Relaxed structures from a DFT study of an adlayer of OH on Si-terminated tetragonal MoSi2(112)

They can include metastable forms and reference structures, such as a clean host or a free molecule. Learned potentials proposed many of the starting structures, and made any amorphous part.

A slab (H18Mo24O18Si60), relaxed in rev-vdW-DF2 with the first 48 atoms held:
120
Lattice="12.8556 0 0 -3.222 9.6417 0 0 0 25" pbc="T T F"
Si 3.178 3.18 6
Si 9.606 3.18 6
Si -0.039 6.394 6
Si 6.389 6.394 6
Si 3.172 9.608 6
Si 9.6 9.608 6
Si 5.609 2.397 6.673
Si 12.036 2.397 6.673
Si 2.392 5.611 6.673
Si 8.82 5.611 6.673
Si -0.825 8.825 6.673
Si 5.603 8.825 6.673
Mo 1.581 1.583 7.321
Mo 8.009 1.583 7.321
Mo 4.793 4.797 7.321
Mo 11.22 4.797 7.321
Mo 1.576 8.011 7.321
Mo 8.004 8.011 7.321
Si 3.982 0.769 7.968
Si 10.41 0.769 7.968
Si 0.765 3.983 7.968
Si 7.193 3.983 7.968
Si 3.977 7.197 7.968
Si 10.404 7.197 7.968
Si 3.196 3.199 8.641
Si 9.624 3.199 8.641
Si -0.02 6.413 8.641
Si 6.407 6.413 8.641
Si 3.191 9.627 8.641
Si 9.619 9.627 8.641
Mo 5.597 2.385 9.289
Mo 12.024 2.385 9.289
Mo 2.38 5.599 9.289
Mo 8.808 5.599 9.289
Mo -0.836 8.813 9.289
Mo 5.591 8.813 9.289
Si 1.57 1.571 9.937
Si 7.997 1.571 9.937
Si 4.781 4.785 9.937
Si 11.209 4.785 9.937
Si 1.564 7.999 9.937
Si 7.992 7.999 9.937
Si 4 0.787 10.609
Si 10.428 0.787 10.609
Si 0.784 4.001 10.609
Si 7.212 4.001 10.609
Si 3.995 7.215 10.609
Si 10.423 7.215 10.609
Mo 3.184 3.194 11.219
Mo 9.602 3.174 11.23
Mo -0.041 6.386 11.232
Mo 6.388 6.388 11.205
Mo 3.181 9.621 11.249
Mo 9.6 9.611 11.238
Si 5.59 2.365 11.866
Si 2.318 5.586 11.93
Si 8.742 5.62 11.907
Si 12.024 2.328 12.038
Si 5.588 8.739 12.036
Si -0.871 8.802 12.017
Si 8.042 1.61 12.522
Si 1.66 1.659 12.518
Si 4.795 4.828 12.51
Si 11.217 4.756 12.501
Si 1.578 8.014 12.457
Si 8.03 8.034 12.488
Mo 4.05 0.811 13.144
Mo 7.163 4.02 13.145
Mo 10.455 0.77 13.244
Mo 0.778 4.04 13.198
Mo 3.958 7.175 13.193
Mo 10.437 7.193 13.216
Si 9.217 2.851 14.222
Si 2.98 2.959 14.229
Si 2.721 9.13 14.18
Si 5.524 2.537 14.358
Si 9.124 5.302 14.382
Si -0.504 5.859 14.385
Si 9.178 8.956 14.429
Si 2.666 5.4 14.473
Si 5.943 5.59 14.677
Si 11.871 1.819 14.966
O -0.132 9.633 15.005
O 6.085 9.611 15.017
O 0.428 0.801 15.126
O -0.081 3.209 15.05
Si 5.228 8.128 15.084
Si -1.074 8.199 15.074
O 6.647 7.13 15.237
O 0.418 7.198 15.164
H 8.903 0.718 15.53
H 1.311 1.21 15.463
H -0.499 3.971 15.637
H 0.658 9.487 15.598
H 7.513 7.473 15.716
O 2.415 2.444 15.799
O 8.714 2.447 15.886
H 1.002 6.913 15.924
O 2.382 9.239 15.902
O -0.956 5.247 15.957
O 8.601 8.457 16.017
O 5.819 2.288 16.058
O 9.124 5.423 16.094
O 2.395 5.67 16.13
H 5.679 0.553 16.181
H 6.783 2.439 16.234
O 5.423 5.137 16.212
H 10.95 5.351 16.213
H 3.123 2.09 16.367
H 5.399 4.172 16.377
H 9.51 2.301 16.459
H 8.671 4.664 16.515
H 8.161 9.201 16.486
O 11.24 1.716 16.562
H 3.217 5.974 16.571
O 4.699 8.127 16.657
O -1.518 8.217 16.668
H 3.766 8.438 16.709
H -2.475 8.068 16.807
H 11.857 2.015 17.255

A slab (H18Mo24O18Si60), relaxed in rev-vdW-DF2 with the first 48 atoms held:
120
Lattice="12.8556 0 0 -3.222 9.6417 0 0 0 25" pbc="T T F"
Si 3.178 3.18 6
Si 9.606 3.18 6
Si -0.039 6.394 6
Si 6.389 6.394 6
Si 3.172 9.608 6
Si 9.6 9.608 6
Si 5.609 2.397 6.673
Si 12.036 2.397 6.673
Si 2.392 5.611 6.673
Si 8.82 5.611 6.673
Si -0.825 8.825 6.673
Si 5.603 8.825 6.673
Mo 1.581 1.583 7.321
Mo 8.009 1.583 7.321
Mo 4.793 4.797 7.321
Mo 11.22 4.797 7.321
Mo 1.576 8.011 7.321
Mo 8.004 8.011 7.321
Si 3.982 0.769 7.968
Si 10.41 0.769 7.968
Si 0.765 3.983 7.968
Si 7.193 3.983 7.968
Si 3.977 7.197 7.968
Si 10.404 7.197 7.968
Si 3.196 3.199 8.641
Si 9.624 3.199 8.641
Si -0.02 6.413 8.641
Si 6.407 6.413 8.641
Si 3.191 9.627 8.641
Si 9.619 9.627 8.641
Mo 5.597 2.385 9.289
Mo 12.024 2.385 9.289
Mo 2.38 5.599 9.289
Mo 8.808 5.599 9.289
Mo -0.836 8.813 9.289
Mo 5.591 8.813 9.289
Si 1.57 1.571 9.937
Si 7.997 1.571 9.937
Si 4.781 4.785 9.937
Si 11.209 4.785 9.937
Si 1.564 7.999 9.937
Si 7.992 7.999 9.937
Si 4 0.787 10.609
Si 10.428 0.787 10.609
Si 0.784 4.001 10.609
Si 7.212 4.001 10.609
Si 3.995 7.215 10.609
Si 10.423 7.215 10.609
Mo 9.605 3.164 11.236
Mo -0.042 6.386 11.239
Mo 6.382 6.39 11.214
Mo 3.173 9.617 11.237
Mo 9.605 9.614 11.247
Mo 3.192 3.198 11.253
Si 5.588 2.379 11.845
Si 2.331 5.589 11.885
Si 8.739 5.611 11.918
Si 12.009 2.331 12.034
Si 5.571 8.749 12.04
Si -0.866 8.787 12.017
Si 1.567 8.034 12.438
Si 1.626 1.627 12.475
Si 8.062 1.584 12.531
Si 11.214 4.736 12.517
Si 4.815 4.848 12.541
Si 8.018 8.023 12.472
Mo 7.187 3.971 13.14
Mo 4.071 0.832 13.177
Mo 0.825 4.052 13.219
Mo 3.91 7.193 13.197
Mo 10.439 7.185 13.218
Mo 10.457 0.76 13.253
Si 2.972 2.92 14.06
Si 9.301 2.881 14.224
Si 5.817 2.265 14.329
Si 2.631 9.036 14.295
Si 9.207 5.255 14.397
Si 2.51 5.572 14.431
Si -0.506 5.861 14.376
Si 9.117 8.911 14.421
Si 6.015 5.463 14.71
O 2.878 0.103 15.028
Si 11.882 1.83 14.977
O 6.081 9.559 15.027
O 0.028 3.165 15.115
Si 5.212 8.072 15.093
Si -1.128 8.183 15.072
O 0.363 0.71 15.159
O 0.395 7.274 15.207
H 1.349 0.859 15.265
O 6.613 7.039 15.254
H 8.916 0.667 15.546
H -0.412 3.947 15.655
H 7.495 7.407 15.71
H 3.407 0.266 15.839
O 3.043 2.794 15.753
O 8.79 2.466 15.89
O 6.083 2.109 16.012
O -0.898 5.237 15.959
O 8.541 8.388 16.009
O 2.348 9.127 15.993
O 9.18 5.412 16.11
O 2.426 5.529 16.13
H 0.8 7.057 16.08
H 7.034 2.332 16.209
H 2.604 3.544 16.214
O 5.406 5.003 16.201
H 11.011 5.335 16.234
H 5.674 0.435 16.279
H 5.339 4.035 16.33
H 9.584 2.297 16.459
H 8.764 4.629 16.527
H 3.257 5.869 16.532
H 8.077 9.122 16.471
O 11.255 1.726 16.575
O 4.702 8.062 16.674
O -1.56 8.172 16.674
H 3.77 8.38 16.737
H -2.519 8.028 16.814
H 11.886 1.976 17.274

A slab (H24Mo24O24Si60), relaxed in rev-vdW-DF2 with the first 48 atoms held:
132
Lattice="12.8556 0 0 -3.222 9.6417 0 0 0 25" pbc="T T F"
Si 3.178 3.18 6
Si 9.606 3.18 6
Si -0.039 6.394 6
Si 6.389 6.394 6
Si 3.172 9.608 6
Si 9.6 9.608 6
Si 5.609 2.397 6.673
Si 12.036 2.397 6.673
Si 2.392 5.611 6.673
Si 8.82 5.611 6.673
Si -0.825 8.825 6.673
Si 5.603 8.825 6.673
Mo 1.581 1.583 7.321
Mo 8.009 1.583 7.321
Mo 4.793 4.797 7.321
Mo 11.22 4.797 7.321
Mo 1.576 8.011 7.321
Mo 8.004 8.011 7.321
Si 3.982 0.769 7.968
Si 10.41 0.769 7.968
Si 0.765 3.983 7.968
Si 7.193 3.983 7.968
Si 3.977 7.197 7.968
Si 10.404 7.197 7.968
Si 3.196 3.199 8.641
Si 9.624 3.199 8.641
Si -0.02 6.413 8.641
Si 6.407 6.413 8.641
Si 3.191 9.627 8.641
Si 9.619 9.627 8.641
Mo 5.597 2.385 9.289
Mo 12.024 2.385 9.289
Mo 2.38 5.599 9.289
Mo 8.808 5.599 9.289
Mo -0.836 8.813 9.289
Mo 5.591 8.813 9.289
Si 1.57 1.571 9.937
Si 7.997 1.571 9.937
Si 4.781 4.785 9.937
Si 11.209 4.785 9.937
Si 1.564 7.999 9.937
Si 7.992 7.999 9.937
Si 4 0.787 10.609
Si 10.428 0.787 10.609
Si 0.784 4.001 10.609
Si 7.212 4.001 10.609
Si 3.995 7.215 10.609
Si 10.423 7.215 10.609
Mo 3.165 3.18 11.192
Mo -0.052 6.395 11.223
Mo 6.372 6.365 11.245
Mo 9.597 9.617 11.24
Mo 9.607 3.166 11.256
Mo 3.183 9.62 11.263
Si 5.621 2.393 11.959
Si 2.318 5.61 11.963
Si 5.602 8.729 12.006
Si -0.9 8.802 11.999
Si 12.015 2.362 12.092
Si 8.761 5.544 12.065
Si 8.035 1.551 12.47
Si 1.602 1.661 12.48
Si 4.71 4.748 12.518
Si 11.243 4.809 12.477
Si 1.5 8.029 12.479
Si 8.028 8 12.466
Mo 3.998 0.852 13.088
Mo 10.459 0.738 13.187
Mo 0.843 4.055 13.249
Mo 3.939 7.227 13.177
Mo 10.411 7.228 13.215
Mo 7.243 3.969 13.308
Si 3.222 3.209 13.701
Si 2.914 9.382 13.8
Si 9.189 2.689 14.201
Si -0.379 6.024 14.186
Si 5.818 5.827 14.252
Si 9.209 9.185 14.258
O 0.507 7.418 14.782
O 2.997 0.189 14.931
O 10.588 3.435 14.912
O 6.72 7.206 14.94
Si 11.782 2.052 14.982
Si 5.31 8.242 14.96
Si -0.936 8.289 14.951
O 6.246 9.61 15.049
O 0.49 0.902 15.119
H 2.3 0.859 15.111
Si 5.109 1.738 15.117
O 6.261 2.987 15.14
O 9.461 6.342 15.117
O 2.922 6.481 15.059
H 2.149 7.122 15.077
O 0.122 3.259 15.248
Si 2.023 5.035 15.38
O 6.252 0.41 15.523
H 9.018 0.765 15.539
Si 8.4 5.091 15.532
H 5.86 3.822 15.591
H -0.374 4.049 15.631
H 9.139 7.187 15.612
O 8.657 2.099 15.817
O 5.332 5.208 15.831
O -0.95 5.518 15.771
H 7.677 2.175 15.871
H 10.319 3.841 15.857
H -1.884 5.78 15.92
H 7.112 6.968 15.87
O 8.829 8.582 15.884
H 0.545 0.662 16.073
H 4.399 4.941 16.058
H 8.12 9.095 16.326
H 2.688 9.4 16.268
O 3.06 4.115 16.436
O 11.404 1.583 16.575
O 4.418 1.815 16.616
O 4.84 8.13 16.552
O -1.31 8.292 16.59
H 3.781 2.565 16.68
H 0.314 5.766 16.739
H 4.118 7.496 16.704
H 10.474 1.733 16.82
O 9.491 4.45 16.76
H 6.582 5.592 16.848
O 1.298 5.666 16.802
O 7.533 5.873 16.801
H -2.251 8.161 16.808
H 1.642 7.594 17.151
H 9.072 3.794 17.343
H 2.726 4.359 17.327
O 1.887 8.541 17.304
H 1.037 9.015 17.398

A slab (H24Mo24O24Si60), relaxed in rev-vdW-DF2 with the first 48 atoms held:
132
Lattice="12.8556 0 0 -3.222 9.6417 0 0 0 25" pbc="T T F"
Si 3.178 3.18 6
Si 9.606 3.18 6
Si -0.039 6.394 6
Si 6.389 6.394 6
Si 3.172 9.608 6
Si 9.6 9.608 6
Si 5.609 2.397 6.673
Si 12.036 2.397 6.673
Si 2.392 5.611 6.673
Si 8.82 5.611 6.673
Si -0.825 8.825 6.673
Si 5.603 8.825 6.673
Mo 1.581 1.583 7.321
Mo 8.009 1.583 7.321
Mo 4.793 4.797 7.321
Mo 11.22 4.797 7.321
Mo 1.576 8.011 7.321
Mo 8.004 8.011 7.321
Si 3.982 0.769 7.968
Si 10.41 0.769 7.968
Si 0.765 3.983 7.968
Si 7.193 3.983 7.968
Si 3.977 7.197 7.968
Si 10.404 7.197 7.968
Si 3.196 3.199 8.641
Si 9.624 3.199 8.641
Si -0.02 6.413 8.641
Si 6.407 6.413 8.641
Si 3.191 9.627 8.641
Si 9.619 9.627 8.641
Mo 5.597 2.385 9.289
Mo 12.024 2.385 9.289
Mo 2.38 5.599 9.289
Mo 8.808 5.599 9.289
Mo -0.836 8.813 9.289
Mo 5.591 8.813 9.289
Si 1.57 1.571 9.937
Si 7.997 1.571 9.937
Si 4.781 4.785 9.937
Si 11.209 4.785 9.937
Si 1.564 7.999 9.937
Si 7.992 7.999 9.937
Si 4 0.787 10.609
Si 10.428 0.787 10.609
Si 0.784 4.001 10.609
Si 7.212 4.001 10.609
Si 3.995 7.215 10.609
Si 10.423 7.215 10.609
Mo 3.169 3.172 11.269
Mo 9.596 3.172 11.269
Mo -0.048 6.386 11.269
Mo 6.38 6.386 11.269
Mo 3.163 9.6 11.269
Mo 9.591 9.6 11.269
Si 5.568 2.351 11.988
Si 11.996 2.35 11.988
Si 2.352 5.564 11.988
Si 8.78 5.564 11.988
Si -0.865 8.778 11.988
Si 5.563 8.778 11.988
Si 1.561 1.567 12.44
Si 7.989 1.567 12.44
Si 4.772 4.781 12.44
Si 11.2 4.781 12.44
Si 1.556 7.995 12.44
Si 7.983 7.995 12.44
Mo 4.004 0.801 13.207
Mo 10.432 0.801 13.207
Mo 0.788 4.015 13.207
Mo 7.215 4.015 13.207
Mo 3.998 7.229 13.207
Mo 10.426 7.229 13.207
Si 2.749 2.718 14.155
Si 9.177 2.718 14.154
Si -0.467 5.932 14.154
Si 5.96 5.932 14.154
Si 2.743 9.146 14.155
Si 9.171 9.146 14.154
Si 5.363 1.853 14.958
Si 11.791 1.853 14.959
Si 2.146 5.067 14.959
Si 8.574 5.067 14.959
Si -1.07 8.281 14.958
Si 5.358 8.281 14.959
O 3.079 0.027 15.067
O 9.507 0.027 15.067
O 0.408 0.845 15.083
O 6.836 0.845 15.083
O -0.137 3.241 15.067
O 6.291 3.241 15.068
O 3.619 4.059 15.084
O 10.047 4.059 15.084
O 3.074 6.454 15.067
O 9.502 6.455 15.068
O 0.403 7.273 15.083
O 6.83 7.273 15.083
H 2.613 0.817 15.54
H 9.04 0.818 15.539
H -0.604 4.032 15.539
H 5.824 4.031 15.54
H 2.607 7.245 15.54
H 9.035 7.245 15.54
O 2.352 2.195 15.879
O 8.78 2.196 15.878
O -0.864 5.409 15.878
O 5.564 5.409 15.879
O 2.348 8.623 15.879
O 8.775 8.623 15.878
H 0.537 0.537 16.01
H 6.964 0.537 16.01
H 10.174 3.75 16.011
H 3.748 3.75 16.011
H 0.53 6.965 16.01
H 6.958 6.964 16.01
H 1.469 2.534 16.127
H 7.897 2.534 16.126
H -1.748 5.747 16.126
H 4.681 5.747 16.128
H 1.465 8.961 16.128
H 7.891 8.961 16.126
O 4.921 1.802 16.581
O 11.349 1.802 16.582
O 1.705 5.016 16.582
O 8.132 5.016 16.581
O -1.512 8.231 16.581
O 4.916 8.229 16.581
H 3.963 1.732 16.76
H 10.391 1.73 16.762
H 0.747 4.946 16.761
H 7.174 4.945 16.761
H -2.47 8.158 16.761
H 3.958 8.16 16.761

A slab (H24Mo24O24Si60), relaxed in rev-vdW-DF2 with the first 48 atoms held:
132
Lattice="12.8556 0 0 -3.222 9.6417 0 0 0 25" pbc="T T F"
Si 3.178 3.18 6
Si 9.606 3.18 6
Si -0.039 6.394 6
Si 6.389 6.394 6
Si 3.172 9.608 6
Si 9.6 9.608 6
Si 5.609 2.397 6.673
Si 12.036 2.397 6.673
Si 2.392 5.611 6.673
Si 8.82 5.611 6.673
Si -0.825 8.825 6.673
Si 5.603 8.825 6.673
Mo 1.581 1.583 7.321
Mo 8.009 1.583 7.321
Mo 4.793 4.797 7.321
Mo 11.22 4.797 7.321
Mo 1.576 8.011 7.321
Mo 8.004 8.011 7.321
Si 3.982 0.769 7.968
Si 10.41 0.769 7.968
Si 0.765 3.983 7.968
Si 7.193 3.983 7.968
Si 3.977 7.197 7.968
Si 10.404 7.197 7.968
Si 3.196 3.199 8.641
Si 9.624 3.199 8.641
Si -0.02 6.413 8.641
Si 6.407 6.413 8.641
Si 3.191 9.627 8.641
Si 9.619 9.627 8.641
Mo 5.597 2.385 9.289
Mo 12.024 2.385 9.289
Mo 2.38 5.599 9.289
Mo 8.808 5.599 9.289
Mo -0.836 8.813 9.289
Mo 5.591 8.813 9.289
Si 1.57 1.571 9.937
Si 7.997 1.571 9.937
Si 4.781 4.785 9.937
Si 11.209 4.785 9.937
Si 1.564 7.999 9.937
Si 7.992 7.999 9.937
Si 4 0.787 10.609
Si 10.428 0.787 10.609
Si 0.784 4.001 10.609
Si 7.212 4.001 10.609
Si 3.995 7.215 10.609
Si 10.423 7.215 10.609
Mo 3.185 3.155 11.238
Mo 9.593 3.193 11.275
Mo -0.04 6.402 11.269
Mo 6.382 6.388 11.265
Mo 3.16 9.599 11.271
Mo 9.586 9.602 11.265
Si 5.548 2.338 12.022
Si 11.998 2.35 11.978
Si 2.395 5.511 12.012
Si 8.79 5.596 12.01
Si -0.891 8.813 11.989
Si 5.544 8.773 11.995
Si 1.582 1.581 12.438
Si 4.794 4.766 12.446
Si 1.567 7.987 12.443
Si 7.961 8.012 12.437
Si 7.974 1.59 12.452
Si 11.201 4.769 12.462
Mo 0.808 3.957 13.141
Mo 3.989 0.743 13.247
Mo 10.388 0.838 13.175
Mo 7.241 4.035 13.229
Mo 3.999 7.2 13.224
Mo -2.423 7.263 13.249
Si -0.234 6.175 13.727
Si 9.211 2.788 14.138
Si 9.166 9.269 14.062
Si 5.949 5.907 14.204
Si 2.703 9.075 14.215
Si 2.687 2.642 14.262
O 0.357 0.998 14.905
Si 11.756 1.938 14.936
O 9.449 0.05 15.036
Si 5.356 1.799 15.002
O -0.253 3.408 15.04
O 3.599 3.973 14.975
Si 8.617 5.104 15.047
Si 5.302 8.293 14.972
O 6.321 3.186 15.056
Si 2.018 5.108 15.059
O 9.391 6.572 15.063
O 6.799 0.769 15.178
O 0.692 6.38 15.188
O 3.17 6.361 15.154
O 6.741 7.263 15.152
O -0.158 9.36 15.199
H -0.883 4.114 15.304
O 10.149 4.237 15.32
H 8.865 7.375 15.447
Si -1.426 8.22 15.406
H 9.007 0.871 15.496
H 5.862 3.967 15.538
H 2.672 7.17 15.568
H 2.794 0.561 15.692
O 8.58 8.763 15.723
H 0.721 0.57 15.835
O 8.783 2.255 15.83
O 2.227 8.508 15.841
H 7.654 9.084 15.803
H 3.988 3.755 15.85
O 5.501 5.346 15.886
H 1.258 8.659 15.926
O 2.365 2.104 15.974
H 7.856 2.529 16.004
H 4.578 5.669 16.026
H 6.949 0.439 16.097
H 0.139 6.534 16.06
H 6.92 6.984 16.079
H 1.439 2.243 16.242
H 10.096 3.841 16.219
O 11.36 1.84 16.565
O 4.921 1.878 16.627
O 8.071 5.077 16.635
O -1.028 7.061 16.641
O 4.851 8.355 16.6
O 1.752 4.784 16.695
O -2.096 9.245 16.701
H 10.413 1.732 16.768
H 3.969 1.763 16.816
H 7.108 4.969 16.767
H 3.964 8.028 16.833
H 9.813 8.983 16.856
H 2.107 3.945 17.028
H -1.08 7.451 17.531

A slab (H24Mo24O24Si60), relaxed in rev-vdW-DF2 with the first 48 atoms held:
132
Lattice="12.8556 0 0 -3.222 9.6417 0 0 0 25" pbc="T T F"
Si 3.178 3.18 6
Si 9.606 3.18 6
Si -0.039 6.394 6
Si 6.389 6.394 6
Si 3.172 9.608 6
Si 9.6 9.608 6
Si 5.609 2.397 6.673
Si 12.036 2.397 6.673
Si 2.392 5.611 6.673
Si 8.82 5.611 6.673
Si -0.825 8.825 6.673
Si 5.603 8.825 6.673
Mo 1.581 1.583 7.321
Mo 8.009 1.583 7.321
Mo 4.793 4.797 7.321
Mo 11.22 4.797 7.321
Mo 1.576 8.011 7.321
Mo 8.004 8.011 7.321
Si 3.982 0.769 7.968
Si 10.41 0.769 7.968
Si 0.765 3.983 7.968
Si 7.193 3.983 7.968
Si 3.977 7.197 7.968
Si 10.404 7.197 7.968
Si 3.196 3.199 8.641
Si 9.624 3.199 8.641
Si -0.02 6.413 8.641
Si 6.407 6.413 8.641
Si 3.191 9.627 8.641
Si 9.619 9.627 8.641
Mo 5.597 2.385 9.289
Mo 12.024 2.385 9.289
Mo 2.38 5.599 9.289
Mo 8.808 5.599 9.289
Mo -0.836 8.813 9.289
Mo 5.591 8.813 9.289
Si 1.57 1.571 9.937
Si 7.997 1.571 9.937
Si 4.781 4.785 9.937
Si 11.209 4.785 9.937
Si 1.564 7.999 9.937
Si 7.992 7.999 9.937
Si 4 0.787 10.609
Si 10.428 0.787 10.609
Si 0.784 4.001 10.609
Si 7.212 4.001 10.609
Si 3.995 7.215 10.609
Si 10.423 7.215 10.609
Mo 3.181 3.195 11.247
Mo 6.368 6.381 11.226
Mo 3.163 9.611 11.221
Mo 9.612 3.194 11.28
Mo -0.05 6.383 11.269
Mo 9.631 9.613 11.291
Si 5.64 2.329 11.974
Si 12.021 2.36 12.034
Si 2.301 5.614 12.009
Si 8.743 5.614 12.002
Si -0.815 8.754 11.995
Si 5.521 8.75 12.02
Si 7.998 1.541 12.471
Si 1.609 1.593 12.495
Si 4.784 4.843 12.474
Si 11.191 4.793 12.453
Si 7.933 7.984 12.497
Si 1.593 8.063 12.486
Mo 3.99 0.763 13.144
Mo 10.437 0.751 13.114
Mo 3.914 7.238 13.221
Mo 10.4 7.217 13.213
Mo 0.828 3.991 13.311
Mo 7.233 4.028 13.284
Si 3.147 3.087 13.656
Si 9.391 2.934 13.794
Si 9.368 9.379 13.786
Si -0.557 5.905 14.219
Si 5.863 5.878 14.311
Si 2.753 9.283 14.302
O 4.322 2.498 14.804
O 6.667 1.045 14.943
O 6.738 7.266 14.872
O 3.01 0.126 15.046
O 9.395 0.128 14.969
Si 6.112 2.616 14.974
Si -1.12 8.303 14.991
Si 5.397 8.27 14.974
O 2.926 6.323 15.13
O 9.311 6.418 15.133
O 0.303 7.303 15.091
O 0.364 0.704 15.182
Si 11.642 1.806 15.153
O -0.092 3.098 15.245
H 2.42 0.867 15.294
O 10.257 2.937 15.271
Si 1.913 4.979 15.31
Si 8.175 5.163 15.475
H 8.991 0.777 15.601
H -0.625 3.89 15.577
H 2.586 7.161 15.62
H 9.031 7.21 15.676
O -1.131 5.339 15.79
O 5.156 5.304 15.804
H 10.782 5.573 15.942
H 4.322 5.814 15.922
O 2.371 8.634 15.94
H 0.55 0.222 16.03
H 0.642 6.999 15.986
H 3.63 3.248 16.088
H 9.835 3.53 16.171
H 1.582 9.06 16.325
O 2.852 3.777 16.472
O 4.936 8.237 16.61
O -1.599 8.402 16.594
O 11.376 1.194 16.717
O 6.206 2.809 16.667
O 9.246 4.391 16.724
H 6.407 5.862 16.731
H 3.962 8.374 16.688
O 1.222 5.556 16.767
H 6.09 3.747 16.916
H 0.27 5.317 16.867
O 7.372 5.717 16.889
H -2.455 8.035 16.92
H 8.267 9.034 17.038
H 10.489 1.413 17.078
O 8.66 8.128 17.128
H 7.714 1.808 17.203
O 8.577 1.342 17.34
H 7.953 7.451 17.263
H 8.357 0.385 17.423
H 3.025 4.123 17.368
H 8.724 4.209 17.525

A slab (H25Mo24O25Si60), relaxed in rev-vdW-DF2 with the first 48 atoms held:
134
Lattice="12.8556 0 0 -3.222 9.6417 0 0 0 25" pbc="T T F"
Si 3.178 3.18 6
Si 9.606 3.18 6
Si -0.039 6.394 6
Si 6.389 6.394 6
Si 3.172 9.608 6
Si 9.6 9.608 6
Si 5.609 2.397 6.673
Si 12.036 2.397 6.673
Si 2.392 5.611 6.673
Si 8.82 5.611 6.673
Si -0.825 8.825 6.673
Si 5.603 8.825 6.673
Mo 1.581 1.583 7.321
Mo 8.009 1.583 7.321
Mo 4.793 4.797 7.321
Mo 11.22 4.797 7.321
Mo 1.576 8.011 7.321
Mo 8.004 8.011 7.321
Si 3.982 0.769 7.968
Si 10.41 0.769 7.968
Si 0.765 3.983 7.968
Si 7.193 3.983 7.968
Si 3.977 7.197 7.968
Si 10.404 7.197 7.968
Si 3.196 3.199 8.641
Si 9.624 3.199 8.641
Si -0.02 6.413 8.641
Si 6.407 6.413 8.641
Si 3.191 9.627 8.641
Si 9.619 9.627 8.641
Mo 5.597 2.385 9.289
Mo 12.024 2.385 9.289
Mo 2.38 5.599 9.289
Mo 8.808 5.599 9.289
Mo -0.836 8.813 9.289
Mo 5.591 8.813 9.289
Si 1.57 1.571 9.937
Si 7.997 1.571 9.937
Si 4.781 4.785 9.937
Si 11.209 4.785 9.937
Si 1.564 7.999 9.937
Si 7.992 7.999 9.937
Si 4 0.787 10.609
Si 10.428 0.787 10.609
Si 0.784 4.001 10.609
Si 7.212 4.001 10.609
Si 3.995 7.215 10.609
Si 10.423 7.215 10.609
Mo 3.183 3.179 11.201
Mo -0.049 6.396 11.232
Mo 6.371 6.362 11.245
Mo 3.173 9.613 11.233
Mo 9.596 3.169 11.252
Mo 9.607 9.627 11.258
Si 2.313 5.657 11.941
Si 5.655 2.317 12.024
Si -0.859 8.786 11.985
Si 5.553 8.759 12.029
Si 12.025 2.377 12.065
Si 8.745 5.526 12.084
Si 11.209 4.808 12.438
Si 1.597 1.64 12.479
Si 8.058 1.558 12.472
Si 4.801 4.803 12.495
Si 7.996 7.999 12.466
Si 1.568 8.05 12.466
Mo 3.998 0.745 13.107
Mo 10.475 0.761 13.175
Mo 0.827 4.099 13.238
Mo 10.406 7.229 13.196
Mo 3.918 7.266 13.217
Mo 7.264 3.932 13.452
Si 3.148 3.557 13.613
Si 9.267 9.261 14.137
Si -0.509 5.976 14.2
Si 2.727 9.328 14.236
Si 9.229 2.64 14.307
Si 5.843 5.774 14.343
O 3.759 2.31 14.501
O 10.651 3.502 14.831
O 6.753 7.127 14.828
Si 5.436 8.185 14.937
O 3.03 0.093 15.019
Si 11.867 2.086 14.951
O 9.395 6.456 15.046
O 0.365 7.369 14.976
Si -1.104 8.306 14.978
O 6.402 9.541 15.014
O 0.568 0.917 15.058
O 3.029 6.41 15.123
H 2.446 0.866 15.189
O 0.201 3.301 15.2
O 6.759 1.093 15.443
Si 2.03 5.061 15.39
Si 8.366 5.189 15.392
H 8.999 7.361 15.445
H 4.168 2.287 15.465
H 9.268 0.697 15.611
Si 6.425 2.806 15.565
H -0.327 4.035 15.642
H 2.693 7.234 15.616
H 10.403 3.922 15.733
O -0.997 5.468 15.829
O 8.755 8.665 15.777
H 7.805 8.944 15.839
O 5.261 5.271 15.932
H 0.76 7.01 15.869
H 0.507 0.697 16.018
O 9.141 1.972 15.984
O 2.373 8.719 15.961
H -1.903 5.729 16.095
H 4.455 5.788 16.155
H 1.463 8.983 16.206
H 6.499 0.59 16.254
O 4.981 2.542 16.511
O 2.794 3.984 16.473
O 11.644 1.746 16.59
H 8.427 2.235 16.615
O 9.428 4.601 16.637
O 5.032 8.085 16.581
O -1.529 8.253 16.596
H 4.44 3.358 16.683
H 6.417 5.671 16.732
O 1.251 5.878 16.733
H 10.692 1.778 16.811
H 0.292 5.632 16.833
H 7.396 6.9 16.826
H -2.489 8.231 16.771
H 4.093 8.24 16.79
O 7.418 5.925 16.933
O 7.248 3.141 17.093
H 8.931 4.084 17.297
H 2.421 4.148 17.358
H 6.631 2.947 17.82
